Relaxed structures from a DFT study of these cases:
- isopropoxodimethylaluminium adsorbed on a full inhibitor layer of butanethiol (bound by BuSH → C4H9* + S* + ½ H2; 2.7 per nm²) on bare W(110)
- the reaction AlMe2(OiPr) → AlC4H10O* + CH3* (AlMe2(OiPr) = isopropoxodimethylaluminium) at a full inhibitor layer of butanethiol (bound by BuSH → C4H9* + S* + ½ H2; 2.7 per nm²) on bare W(110)
- the reaction AlMe2(OiPr) → AlMe(OiPr)* + Me* (AlMe2(OiPr) = isopropoxodimethylaluminium) at a full inhibitor layer of butanethiol (bound by BuSH → C4H9* + S* + ½ H2; 2.7 per nm²) on bare W(110)
- the reaction [S]* + AlMe2(OiPr) → Me* + [S]AlMe(OiPr)* (AlMe2(OiPr) = isopropoxodimethylaluminium) at a full inhibitor layer of butanethiol (bound by BuSH → C4H9* + S* + ½ H2; 2.7 per nm²) on bare W(110)
- isopropoxodimethylaluminium adsorbed on a full inhibitor layer of butanethiol (bound by BuSH → C4H9* + S* + ½ H2; 2.7 per nm²), less one molecule per cell, on bare W(110)
- the reaction AlMe2(OiPr) → AlC4H10O* + CH3* (AlMe2(OiPr) = isopropoxodimethylaluminium) at a full inhibitor layer of butanethiol (bound by BuSH → C4H9* + S* + ½ H2; 2.7 per nm²), less one molecule per cell, on bare W(110)

They can include metastable forms and reference structures, such as a clean host or a free molecule. Learned potentials proposed many of the starting structures, and made any amorphous part.

A slab (AlC21H49OS4W84), relaxed in r2SCAN+rVV10 with the first 42 atoms held:
160
Lattice="12.9382 0 0 -5.9863 11.47 0 0 0 27.5" pbc="T T F"
W 3.862 0.273 6
W 11.586 0.819 6
W 6.373 1.365 6
W 1.159 1.912 6
W 8.883 2.458 6
W 3.669 3.004 6
W -1.545 3.55 6
W 6.179 4.096 6
W 0.965 4.643 6
W 8.69 5.189 6
W 3.476 5.735 6
W -1.738 6.281 6
W 5.986 6.827 6
W 0.772 7.374 6
W 8.497 7.92 6
W 3.283 8.466 6
W -1.931 9.012 6
W 5.793 9.558 6
W 0.579 10.104 6
W -4.635 10.651 6
W 3.09 11.197 6
W 0 0 8.235
W 7.724 0.546 8.235
W 2.51 1.092 8.235
W 10.235 1.639 8.235
W 5.021 2.185 8.235
W -0.193 2.731 8.235
W 7.531 3.277 8.235
W 2.317 3.823 8.235
W 10.042 4.37 8.235
W 4.828 4.916 8.235
W -0.386 5.462 8.235
W 7.338 6.008 8.235
W 2.124 6.554 8.235
W -3.09 7.101 8.235
W 4.635 7.647 8.235
W -0.579 8.193 8.235
W 7.145 8.739 8.235
W 1.931 9.285 8.235
W -3.283 9.832 8.235
W 4.441 10.378 8.235
W -0.772 10.924 8.235
W -1.538 3.538 10.411
W 0.577 10.112 10.443
W 3.871 0.267 10.468
W 11.587 0.82 10.471
W 6.369 1.362 10.465
W 1.162 1.908 10.475
W 8.884 2.449 10.476
W 3.671 2.989 10.495
W 6.185 4.109 10.495
W 0.977 4.638 10.461
W 8.7 5.195 10.469
W 3.476 5.75 10.498
W -1.745 6.284 10.489
W 5.969 6.832 10.472
W 0.769 7.37 10.48
W 8.481 7.917 10.481
W 3.27 8.468 10.464
W -1.944 9.005 10.488
W 5.785 9.554 10.477
W -4.628 10.661 10.493
W 3.091 11.2 10.472
W 7.793 0.51 12.646
W -0.199 2.744 12.617
W 7.549 3.232 12.625
W 10.055 4.314 12.598
W -0.437 5.449 12.631
W -0.596 8.264 12.648
W 7.138 8.745 12.635
W 1.916 9.245 12.605
W 4.462 10.396 12.64
W -0.774 10.927 12.617
W 2.581 1.095 12.684
W 10.28 1.622 12.695
W 5.089 2.199 12.724
W 2.342 3.87 12.656
W 4.774 4.863 12.658
W 7.316 6.063 12.717
W 2.084 6.565 12.709
W -3.127 7.11 12.711
W -3.343 9.799 12.734
W -5.947 11.45 12.671
W 4.632 7.689 12.752
C 9.487 0.345 14.386
C 4.382 0.889 14.384
S 1.386 2.445 14.4
S 8.516 4.659 14.371
S -1.413 6.817 14.405
C 2.697 7.918 14.436
C -5.057 9.98 14.401
H 1.467 6.001 14.48
S 5.625 6.203 14.498
H 8.39 0.214 14.65
H 10.616 2.278 14.589
H 5.596 2.765 14.617
H 2.242 8.943 14.636
H 3.315 0.764 14.681
H -2.789 9.959 14.657
H 3.96 10.832 14.709
H -5.678 10.888 14.683
H -1.142 11.361 14.668
H 7.255 9.135 14.789
H 3.712 8.018 14.87
C 10.058 1.48 15.22
C 4.989 1.987 15.237
C 1.881 6.871 15.164
C -3.783 10.029 15.241
H 0.933 7.319 15.474
H 9.24 2.075 15.634
H 4.202 2.601 15.684
H -3.707 11.012 15.714
H 11.9 0.571 15.821
H 6.687 0.81 15.781
H -3.735 7.968 15.777
H 3.35 5.496 15.915
H 5.632 9.049 16.07
H 1.033 4.518 16.245
C 11.065 1.099 16.294
C 5.973 1.475 16.281
H -0.921 3.041 16.349
H 7.313 3.168 16.313
C 2.52 6.093 16.296
C -3.671 8.932 16.285
H -1.51 8.994 16.422
H 8.649 6.232 16.651
H -4.54 8.998 16.948
H 10.592 0.387 16.979
H 5.409 0.853 16.986
C 11.566 2.326 17.041
C 6.689 2.599 17.006
C 1.496 5.192 16.971
H 2.946 6.789 17.022
C 5.473 8.519 17.014
Al 6.061 6.63 17.06
C -2.381 9.03 17.083
H 4.404 8.592 17.241
H 5.976 3.301 17.44
H 0.698 5.778 17.435
C 7.922 6.123 17.453
H 10.746 2.833 17.555
H 1.968 4.582 17.74
H -2.339 9.964 17.651
H -0.618 2.061 17.784
H 7.329 2.217 17.805
H 7.963 5.079 17.776
H -2.296 8.201 17.787
H 5.993 9.09 17.794
O 4.971 5.586 17.928
H 8.279 6.73 18.295
H 4.079 3.299 18.831
H 6.201 4.576 19.248
C 5.224 5.089 19.225
C 4.15 4.078 19.594
H 3.18 4.574 19.666
H 6.075 6.931 19.993
C 5.272 6.23 20.235
H 4.325 6.776 20.217
H 4.369 3.605 20.554
H 5.444 5.86 21.248

A slab (AlC21H49OS4W84), relaxed in r2SCAN+rVV10 with the first 42 atoms held:
160
Lattice="12.9382 0 0 -5.9863 11.47 0 0 0 27.5" pbc="T T F"
W 3.862 0.273 6
W 11.586 0.819 6
W 6.373 1.365 6
W 1.159 1.912 6
W 8.883 2.458 6
W 3.669 3.004 6
W -1.545 3.55 6
W 6.179 4.096 6
W 0.965 4.643 6
W 8.69 5.189 6
W 3.476 5.735 6
W -1.738 6.281 6
W 5.986 6.827 6
W 0.772 7.374 6
W 8.497 7.92 6
W 3.283 8.466 6
W -1.931 9.012 6
W 5.793 9.558 6
W 0.579 10.104 6
W -4.635 10.651 6
W 3.09 11.197 6
W 0 0 8.235
W 7.724 0.546 8.235
W 2.51 1.092 8.235
W 10.235 1.639 8.235
W 5.021 2.185 8.235
W -0.193 2.731 8.235
W 7.531 3.277 8.235
W 2.317 3.823 8.235
W 10.042 4.37 8.235
W 4.828 4.916 8.235
W -0.386 5.462 8.235
W 7.338 6.008 8.235
W 2.124 6.554 8.235
W -3.09 7.101 8.235
W 4.635 7.647 8.235
W -0.579 8.193 8.235
W 7.145 8.739 8.235
W 1.931 9.285 8.235
W -3.283 9.832 8.235
W 4.441 10.378 8.235
W -0.772 10.924 8.235
W -1.538 3.539 10.41
W 0.576 10.112 10.443
W 3.871 0.267 10.468
W 11.587 0.819 10.471
W 6.369 1.362 10.465
W 1.162 1.907 10.474
W 8.884 2.449 10.476
W 3.671 2.988 10.495
W 6.185 4.109 10.495
W 0.978 4.637 10.461
W 8.7 5.195 10.469
W 3.476 5.751 10.498
W -1.745 6.284 10.49
W 5.969 6.833 10.472
W 0.768 7.37 10.479
W 8.481 7.918 10.482
W 3.27 8.468 10.464
W -1.944 9.005 10.488
W 5.785 9.554 10.477
W -4.628 10.661 10.493
W 3.091 11.199 10.472
W 7.793 0.511 12.646
W -0.199 2.744 12.617
W 7.549 3.232 12.626
W 10.056 4.314 12.597
W -0.436 5.448 12.632
W -0.597 8.262 12.648
W 7.139 8.745 12.637
W 1.916 9.245 12.606
W 4.462 10.396 12.639
W -0.775 10.927 12.617
W 2.58 1.095 12.684
W 10.28 1.622 12.693
W 5.089 2.199 12.724
W 2.341 3.869 12.657
W 4.774 4.863 12.658
W 7.318 6.063 12.715
W 2.084 6.564 12.709
W -3.126 7.11 12.712
W -3.342 9.799 12.733
W -5.948 11.449 12.67
W 4.632 7.691 12.75
C 9.487 0.346 14.385
C 4.382 0.888 14.384
S 1.383 2.442 14.401
S 8.517 4.661 14.371
S -1.411 6.817 14.407
C 2.699 7.919 14.435
C -5.053 9.981 14.404
H 1.475 5.997 14.481
S 5.629 6.205 14.495
H 8.39 0.214 14.649
H 10.618 2.276 14.591
H 5.59 2.77 14.612
H 2.243 8.943 14.636
H 3.315 0.763 14.681
H -2.784 9.963 14.652
H 3.96 10.834 14.707
H -5.674 10.89 14.686
H -1.141 11.362 14.671
H 7.26 9.137 14.795
H 3.715 8.018 14.867
C 10.058 1.481 15.221
C 4.985 1.99 15.233
C 1.884 6.871 15.164
C -3.777 10.032 15.24
H 0.935 7.317 15.472
H 9.239 2.077 15.633
H 4.196 2.602 15.679
H -3.702 11.016 15.711
H 11.895 0.565 15.826
H 6.696 0.833 15.781
H -3.716 7.973 15.779
H 3.359 5.507 15.923
H 5.601 9.049 16.014
H 1.052 4.51 16.247
C 11.061 1.097 16.296
C 5.972 1.49 16.28
H 7.292 3.199 16.311
C 2.523 6.099 16.3
C -3.656 8.938 16.286
H -0.919 3.036 16.353
H -1.496 9.013 16.412
H 8.646 6.245 16.64
H 10.585 0.386 16.981
H 5.415 0.862 16.985
C 11.565 2.322 17.045
C 6.673 2.623 17.004
C 1.503 5.192 16.972
H 2.941 6.799 17.026
C 5.475 8.545 16.977
H -4.522 9 16.952
Al 6.065 6.657 17.062
C -2.363 9.045 17.077
H 4.412 8.615 17.235
H 5.95 3.317 17.435
H 0.696 5.773 17.428
C 7.923 6.138 17.446
H 10.745 2.832 17.557
H -2.323 9.979 17.644
H 1.976 4.592 17.749
H 6.013 9.142 17.725
H -0.622 2.054 17.789
H 7.315 2.252 17.805
H 7.961 5.093 17.768
H -2.27 8.217 17.782
O 4.971 5.653 17.967
H 8.286 6.743 18.287
H 4.058 3.347 18.807
H 6.204 4.58 19.232
C 5.236 5.107 19.241
C 4.15 4.102 19.591
H 3.188 4.611 19.688
H 6.125 6.911 20.056
C 5.316 6.213 20.288
H 4.377 6.771 20.306
H 4.371 3.598 20.535
H 5.499 5.805 21.284

A slab (AlC21H49OS4W84), relaxed in r2SCAN+rVV10 with the first 42 atoms held:
160
Lattice="12.9382 0 0 -5.9863 11.47 0 0 0 27.5" pbc="T T F"
W 3.862 0.273 6
W 11.586 0.819 6
W 6.373 1.365 6
W 1.159 1.912 6
W 8.883 2.458 6
W 3.669 3.004 6
W -1.545 3.55 6
W 6.179 4.096 6
W 0.965 4.643 6
W 8.69 5.189 6
W 3.476 5.735 6
W -1.738 6.281 6
W 5.986 6.827 6
W 0.772 7.374 6
W 8.497 7.92 6
W 3.283 8.466 6
W -1.931 9.012 6
W 5.793 9.558 6
W 0.579 10.104 6
W -4.635 10.651 6
W 3.09 11.197 6
W 0 0 8.235
W 7.724 0.546 8.235
W 2.51 1.092 8.235
W 10.235 1.639 8.235
W 5.021 2.185 8.235
W -0.193 2.731 8.235
W 7.531 3.277 8.235
W 2.317 3.823 8.235
W 10.042 4.37 8.235
W 4.828 4.916 8.235
W -0.386 5.462 8.235
W 7.338 6.008 8.235
W 2.124 6.554 8.235
W -3.09 7.101 8.235
W 4.635 7.647 8.235
W -0.579 8.193 8.235
W 7.145 8.739 8.235
W 1.931 9.285 8.235
W -3.283 9.832 8.235
W 4.441 10.378 8.235
W -0.772 10.924 8.235
W -1.528 3.527 10.406
W 8.699 5.179 10.448
W 5.979 6.855 10.447
W 3.25 8.476 10.446
W 3.891 0.274 10.453
W 11.597 0.813 10.477
W 6.375 1.367 10.499
W 1.168 1.892 10.478
W 8.879 2.456 10.467
W 3.672 3.005 10.475
W 6.18 4.11 10.495
W 0.975 4.627 10.456
W 3.475 5.747 10.486
W -1.741 6.277 10.493
W 0.766 7.362 10.483
W 8.481 7.893 10.471
W -1.946 9.003 10.507
W 5.789 9.556 10.493
W 0.568 10.113 10.462
W -4.635 10.633 10.503
W 3.08 11.207 10.481
W 7.753 0.488 12.641
W 2.598 1.048 12.62
W -0.248 2.754 12.622
W 2.339 3.82 12.64
W 10.042 4.294 12.561
W 4.779 4.911 12.626
W -0.419 5.42 12.63
W 7.283 6.037 12.638
W -3.288 9.805 12.605
W 4.411 10.439 12.609
W 10.233 1.65 12.702
W 5.088 2.228 12.661
W 2.112 6.527 12.699
W 4.573 7.704 12.679
W -0.568 8.269 12.686
W 1.927 9.241 12.657
W -5.942 11.445 12.703
W 7.484 3.335 12.76
W -3.135 7.072 12.751
W 7.108 8.807 12.792
W -0.785 10.912 12.83
S 1.352 2.19 14.337
C 9.443 0.421 14.419
S 8.751 5.124 14.356
S -1.343 6.764 14.375
S 6.131 7.111 14.422
C 2.821 7.817 14.389
H 10.495 2.413 14.514
H 1.595 5.918 14.531
H 5.363 2.258 14.624
H 8.38 0.194 14.71
C 6.446 2.621 14.679
H 3.874 7.901 14.74
H 2.409 8.822 14.699
C 7.065 10.069 14.705
H 6.923 11.201 14.704
H 3.97 10.947 14.75
H 4.175 0.791 14.92
H 6.918 1.712 15.079
C 9.953 1.628 15.188
C 2.107 6.74 15.187
Al -0.137 9.58 15.219
H 6.126 9.766 15.184
H -3.776 10.14 15.241
C -1.24 11.372 15.17
H 9.1 2.221 15.532
H 5.987 4.598 15.481
H 3.721 5.402 15.644
H 1.224 7.175 15.668
C -4.736 9.857 15.703
H -1.972 10.771 15.719
C 6.335 3.623 15.838
H 5.507 0.247 15.883
H 11.789 0.814 15.939
H 8.277 8.788 15.938
O 1.441 10.021 15.897
H -0.987 3.34 16.011
H 7.335 3.802 16.248
C 2.926 5.931 16.182
C 10.965 1.43 16.306
H 1.583 4.232 16.26
H -2.113 8.462 16.52
H 4.394 3.049 16.569
H 1 0.262 16.722
C -1.064 8.684 16.733
C 11.491 2.764 16.819
C 2.046 4.949 16.942
H 3.416 6.619 16.878
H 3.555 8.677 16.876
H 3.904 10.404 16.892
C 5.417 3.145 16.959
H -0.603 7.739 17.035
C -4.951 10.667 16.984
H 10.49 0.876 17.121
H 10.683 3.37 17.237
H 5.718 2.141 17.276
C 1.826 9.929 17.26
C 3.313 9.619 17.365
H 6.995 10.415 17.378
H 7.949 0.601 17.469
H 1.245 5.474 17.47
H -0.695 2.618 17.596
H -1.046 9.34 17.612
H 2.623 4.387 17.677
H 1.275 9.11 17.745
H -2.919 10.795 17.736
H 5.163 5.102 17.861
C 1.484 11.227 17.979
H 0.406 11.396 17.98
C -3.9 10.445 18.062
C 5.442 4.087 18.155
H -3.803 9.386 18.311
H 3.619 9.545 18.411
H 6.445 4.137 18.586
H 4.757 3.763 18.942
H -4.157 10.985 18.975
H 1.825 11.211 19.017

A slab (AlC21H49OS4W84), relaxed in r2SCAN+rVV10 with the first 42 atoms held:
160
Lattice="12.9382 0 0 -5.9863 11.47 0 0 0 27.5" pbc="T T F"
W 3.862 0.273 6
W 11.586 0.819 6
W 6.373 1.365 6
W 1.159 1.912 6
W 8.883 2.458 6
W 3.669 3.004 6
W -1.545 3.55 6
W 6.179 4.096 6
W 0.965 4.643 6
W 8.69 5.189 6
W 3.476 5.735 6
W -1.738 6.281 6
W 5.986 6.827 6
W 0.772 7.374 6
W 8.497 7.92 6
W 3.283 8.466 6
W -1.931 9.012 6
W 5.793 9.558 6
W 0.579 10.104 6
W -4.635 10.651 6
W 3.09 11.197 6
W 0 0 8.235
W 7.724 0.546 8.235
W 2.51 1.092 8.235
W 10.235 1.639 8.235
W 5.021 2.185 8.235
W -0.193 2.731 8.235
W 7.531 3.277 8.235
W 2.317 3.823 8.235
W 10.042 4.37 8.235
W 4.828 4.916 8.235
W -0.386 5.462 8.235
W 7.338 6.008 8.235
W 2.124 6.554 8.235
W -3.09 7.101 8.235
W 4.635 7.647 8.235
W -0.579 8.193 8.235
W 7.145 8.739 8.235
W 1.931 9.285 8.235
W -3.283 9.832 8.235
W 4.441 10.378 8.235
W -0.772 10.924 8.235
W -1.543 3.545 10.392
W 5.972 6.833 10.429
W 3.886 0.262 10.453
W 11.589 0.822 10.492
W 6.38 1.371 10.479
W 1.167 1.905 10.473
W 8.876 2.46 10.474
W 3.665 2.971 10.484
W 6.18 4.095 10.479
W 0.971 4.624 10.469
W 8.7 5.205 10.465
W 3.453 5.729 10.495
W -1.737 6.283 10.478
W 0.781 7.383 10.497
W 8.491 7.91 10.475
W 3.266 8.482 10.483
W -1.938 8.989 10.488
W 5.789 9.577 10.486
W 0.592 10.099 10.463
W -4.618 10.667 10.465
W 3.095 11.187 10.497
W 7.733 0.504 12.606
W -0.29 2.806 12.592
W 10.059 4.352 12.571
W 4.791 4.84 12.602
W -0.466 5.475 12.631
W -0.559 8.284 12.643
W 7.197 8.744 12.571
W -3.273 9.834 12.628
W -0.791 10.936 12.64
W 0.013 0.036 12.728
W 2.579 1.024 12.68
W 10.201 1.66 12.671
W 5.026 2.187 12.717
W 7.57 3.29 12.691
W 7.231 6.016 12.679
W 2.163 6.507 12.663
W 4.679 7.608 12.684
W 4.519 10.322 12.722
W 2.246 3.866 12.77
W 1.93 9.296 12.799
W -3.19 7.118 12.86
S 1.077 1.949 14.335
C 8.471 1.719 14.371
S 8.732 5.15 14.368
S -1.267 6.871 14.414
C 4.297 0.933 14.465
S 5.57 6.183 14.46
C -4.017 8.585 14.494
H -3.74 9.711 14.529
H 5.367 2.89 14.63
H 7.779 8.611 14.559
C 6.034 10.878 14.626
H 3.252 0.677 14.748
H 7.819 0.843 14.669
H 10.691 1.97 14.65
H 7.863 2.603 14.718
C 2.351 5.073 14.709
H 2.425 6.223 14.674
H 4.931 10.516 14.691
H 4.858 0.005 14.765
Al 3.675 8.591 14.917
O 1.939 9.048 14.99
H 3.368 4.882 15.073
C 9.739 1.655 15.213
H 6.53 10.071 15.167
H 11.985 0.285 15.278
C 4.75 2.143 15.261
H 9.91 0.618 15.502
H 3.869 2.736 15.524
H 0.184 9.881 15.564
H 0.501 5.456 15.782
H 1.014 3.8 15.874
C 1.388 4.825 15.88
C -3.66 8.23 15.952
H 9.022 7.184 16.147
H -2.575 8.315 16.068
C 1.072 9.473 16.061
H 6.459 1.268 16.216
H 9.583 3.575 16.185
H 0.279 7.481 16.327
H 2.133 11.351 16.321
C 5.605 1.887 16.492
C 9.765 2.535 16.462
H 6.69 3.769 16.452
H -1.023 2.746 16.579
H 5.441 8.007 16.671
C 4.495 8.551 16.709
H -4.12 10.181 16.746
C 0.678 8.294 16.927
H 7.503 9.029 16.879
C 1.74 10.533 16.92
C -4.349 9.132 16.973
H 8.929 2.227 17.102
C 6.073 3.183 17.14
H 4.716 9.561 17.071
H 5.01 1.296 17.199
C 11.084 2.419 17.21
C 2.066 5.069 17.225
H 2.548 6.053 17.22
H 2.88 4.343 17.345
H 5.223 3.809 17.421
H 11.282 1.387 17.517
H 1.537 7.937 17.497
H 3.873 8.064 17.465
H 2.561 10.101 17.491
H -0.091 8.603 17.639
H 1.016 10.943 17.627
H 6.661 2.99 18.039
H 11.082 3.042 18.105
H 0.285 5.678 18.3
H 0.654 3.96 18.437
C 1.101 4.957 18.397
C -3.931 8.801 18.399
H -2.852 8.918 18.528
H 8.757 7.766 18.645
H -4.429 9.447 19.123
H 1.599 5.139 19.352

A slab (AlC21H49OS4W84), relaxed in r2SCAN+rVV10 with the first 42 atoms held:
160
Lattice="12.9382 0 0 -5.9863 11.47 0 0 0 27.5" pbc="T T F"
W 3.862 0.273 6
W 11.586 0.819 6
W 6.373 1.365 6
W 1.159 1.912 6
W 8.883 2.458 6
W 3.669 3.004 6
W -1.545 3.55 6
W 6.179 4.096 6
W 0.965 4.643 6
W 8.69 5.189 6
W 3.476 5.735 6
W -1.738 6.281 6
W 5.986 6.827 6
W 0.772 7.374 6
W 8.497 7.92 6
W 3.283 8.466 6
W -1.931 9.012 6
W 5.793 9.558 6
W 0.579 10.104 6
W -4.635 10.651 6
W 3.09 11.197 6
W 0 0 8.235
W 7.724 0.546 8.235
W 2.51 1.092 8.235
W 10.235 1.639 8.235
W 5.021 2.185 8.235
W -0.193 2.731 8.235
W 7.531 3.277 8.235
W 2.317 3.823 8.235
W 10.042 4.37 8.235
W 4.828 4.916 8.235
W -0.386 5.462 8.235
W 7.338 6.008 8.235
W 2.124 6.554 8.235
W -3.09 7.101 8.235
W 4.635 7.647 8.235
W -0.579 8.193 8.235
W 7.145 8.739 8.235
W 1.931 9.285 8.235
W -3.283 9.832 8.235
W 4.441 10.378 8.235
W -0.772 10.924 8.235
W -1.54 3.545 10.388
W 5.968 6.834 10.434
W 3.883 0.263 10.451
W 11.591 0.82 10.492
W 6.38 1.371 10.478
W 1.172 1.905 10.481
W 8.876 2.462 10.47
W 3.666 2.971 10.488
W 6.177 4.096 10.482
W 0.975 4.625 10.471
W 8.698 5.208 10.46
W 3.455 5.723 10.498
W -1.736 6.284 10.477
W 0.78 7.38 10.493
W 8.49 7.91 10.475
W 3.267 8.479 10.481
W -1.938 8.989 10.487
W 5.783 9.578 10.489
W 0.597 10.098 10.452
W -4.62 10.665 10.469
W 3.095 11.192 10.498
W 7.746 0.529 12.606
W -0.284 2.804 12.585
W 10.061 4.353 12.558
W 4.788 4.832 12.619
W -0.466 5.477 12.63
W -0.563 8.277 12.641
W 7.198 8.742 12.573
W -3.277 9.832 12.629
W -0.795 10.932 12.617
W 0.003 0.029 12.735
W 2.572 1.031 12.689
W 10.205 1.664 12.67
W 5.039 2.174 12.722
W 7.573 3.297 12.682
W 7.234 6.015 12.673
W 2.156 6.523 12.673
W 4.672 7.617 12.695
W 4.515 10.32 12.726
W 2.261 3.862 12.791
W 1.912 9.305 12.764
W -3.189 7.114 12.863
S 1.07 1.958 14.346
C 4.388 0.833 14.437
C 8.492 1.758 14.389
S 8.734 5.139 14.356
S 5.583 6.197 14.45
S -1.259 6.866 14.424
C -4.047 8.568 14.491
H 7.749 8.662 14.535
H 10.718 2.079 14.604
H 2.23 6.243 14.632
H -3.701 9.67 14.553
C 5.995 10.859 14.637
H 7.876 0.89 14.737
H 7.89 2.646 14.729
H 5.443 2.788 14.685
C 2.273 5.077 14.709
H 4.901 10.486 14.714
H -1.17 11.275 14.654
H 3.34 0.701 14.784
Al 3.472 8.489 14.911
O 1.811 9.192 15.002
C 9.789 1.728 15.187
H 3.267 5.006 15.166
H 6.501 10.057 15.176
H 11.961 0.273 15.279
C 5.08 1.879 15.294
H 0.816 10.93 15.266
H 0.23 4.686 15.365
H 9.996 0.697 15.459
H 6.013 1.478 15.705
C 1.23 4.8 15.798
H -0.764 9.132 15.75
H 3.304 2.871 15.934
C 1.152 10.103 15.902
C -3.787 8.139 15.955
H 8.86 7.092 16.07
H -2.711 8.188 16.142
H -4.432 10.967 16.077
H 9.779 3.647 16.18
H 1.46 3.839 16.272
C 4.207 2.464 16.395
C 9.842 2.591 16.448
H 1.032 6.848 16.374
C -0.076 9.475 16.522
H 5.233 4.365 16.57
H 3.03 10.979 16.568
H -0.938 2.563 16.66
C 4.202 8.272 16.728
H 4.96 7.488 16.773
H 7.33 8.881 16.841
C 1.192 5.883 16.869
H 3.882 1.641 17.043
H 8.953 2.362 17.047
C -4.527 8.983 16.993
C -4.137 10.457 16.998
C 2.075 10.649 16.977
H 4.671 9.199 17.076
H -0.584 10.22 17.142
H -3.053 10.57 17.106
C 11.109 2.325 17.248
C 4.924 3.532 17.206
H 0.188 8.627 17.157
H -0.884 5.626 17.416
H 2.172 5.942 17.358
H 3.416 8.019 17.444
H 7.582 0.039 17.453
H 11.175 1.274 17.546
H 5.821 3.128 17.685
H 2.276 9.905 17.748
H -4.612 10.991 17.823
C 0.097 5.647 17.9
H 4.278 3.932 17.99
H -4.322 8.551 17.979
H 11.136 2.934 18.152
H 0.238 4.691 18.409
H 0.08 6.43 18.661

A slab (C16H36S4W84), relaxed in r2SCAN+rVV10 with the first 42 atoms held:
140
Lattice="12.9382 0 0 -5.9863 11.47 0 0 0 25" pbc="T T F"
W 3.862 0.273 6
W 11.586 0.819 6
W 6.373 1.365 6
W 1.159 1.912 6
W 8.883 2.458 6
W 3.669 3.004 6
W -1.545 3.55 6
W 6.179 4.096 6
W 0.965 4.643 6
W 8.69 5.189 6
W 3.476 5.735 6
W -1.738 6.281 6
W 5.986 6.827 6
W 0.772 7.374 6
W 8.497 7.92 6
W 3.283 8.466 6
W -1.931 9.012 6
W 5.793 9.558 6
W 0.579 10.104 6
W -4.635 10.651 6
W 3.09 11.197 6
W 0 0 8.235
W 7.724 0.546 8.235
W 2.51 1.092 8.235
W 10.235 1.639 8.235
W 5.021 2.185 8.235
W -0.193 2.731 8.235
W 7.531 3.277 8.235
W 2.317 3.823 8.235
W 10.042 4.37 8.235
W 4.828 4.916 8.235
W -0.386 5.462 8.235
W 7.338 6.008 8.235
W 2.124 6.554 8.235
W -3.09 7.101 8.235
W 4.635 7.647 8.235
W -0.579 8.193 8.235
W 7.145 8.739 8.235
W 1.931 9.285 8.235
W -3.283 9.832 8.235
W 4.441 10.378 8.235
W -0.772 10.924 8.235
W -1.533 3.544 10.403
W 3.257 8.467 10.447
W 0.587 10.097 10.441
W 3.884 0.271 10.456
W 11.602 0.832 10.484
W 6.383 1.372 10.487
W 1.177 1.911 10.483
W 8.884 2.463 10.483
W 3.672 2.978 10.495
W 6.184 4.097 10.494
W 0.978 4.628 10.481
W 8.699 5.204 10.463
W 3.462 5.726 10.494
W -1.74 6.283 10.489
W 5.965 6.844 10.457
W 0.761 7.367 10.473
W 8.484 7.912 10.483
W -1.943 8.989 10.497
W 5.771 9.568 10.465
W -4.633 10.659 10.488
W 3.102 11.212 10.469
W 7.756 0.494 12.613
W -0.245 2.812 12.61
W 10.074 4.339 12.578
W 4.805 4.871 12.63
W -0.471 5.474 12.647
W 1.959 9.265 12.595
W -3.271 9.836 12.622
W 4.473 10.352 12.603
W -0.78 10.932 12.641
W 0.003 0.001 12.658
W 2.572 1.07 12.696
W 10.231 1.636 12.701
W 5.048 2.195 12.734
W 7.581 3.288 12.707
W 7.275 6.01 12.666
W 2.138 6.546 12.663
W 4.638 7.659 12.669
W -0.526 8.285 12.669
W 7.178 8.771 12.657
W 2.277 3.903 12.775
W -3.192 7.125 12.868
C 4.406 0.837 14.437
S 0.883 1.627 14.376
C 8.555 1.587 14.443
S 8.683 5.024 14.381
S 5.59 6.34 14.43
S -1.273 6.904 14.441
C -4.091 8.61 14.456
H 7.721 8.946 14.516
H 2.286 6.33 14.649
H -3.581 9.644 14.568
H 10.782 1.901 14.651
H 5.472 2.797 14.67
C 2.322 5.177 14.686
H -1.137 11.285 14.669
H 3.357 0.711 14.783
H 7.918 0.711 14.753
H 7.998 2.481 14.811
H 3.314 5.082 15.141
C 9.867 1.503 15.224
C 5.094 1.892 15.285
H 0.281 4.716 15.314
H 10.103 0.457 15.434
H 6.021 1.491 15.705
C 1.277 4.83 15.755
H 3.306 2.886 15.876
C -3.979 8.1 15.911
H 8.485 7.118 15.966
H -4.122 11.006 16.145
H 1.518 3.853 16.19
H -2.922 7.963 16.151
H 9.666 3.368 16.282
C 4.206 2.497 16.36
H 0.977 6.846 16.422
C 9.9 2.325 16.512
H 5.243 4.396 16.498
H -0.903 2.67 16.596
H 7.249 9.163 16.687
C 1.213 5.873 16.868
C -4.627 9.036 16.934
H 3.878 1.688 17.023
C -3.954 10.401 17.04
H 9.097 1.955 17.161
C 11.246 2.232 17.213
C 4.905 3.589 17.154
H -2.873 10.293 17.18
H 2.204 5.975 17.327
H 11.52 1.192 17.412
H -0.821 5.458 17.473
H 5.781 3.197 17.676
H 4.237 4.023 17.9
C 0.173 5.527 17.923
H 8.342 8.536 17.907
H -4.347 10.971 17.883
H 11.231 2.768 18.164
H 0.391 4.564 18.392
H 0.134 6.282 18.711
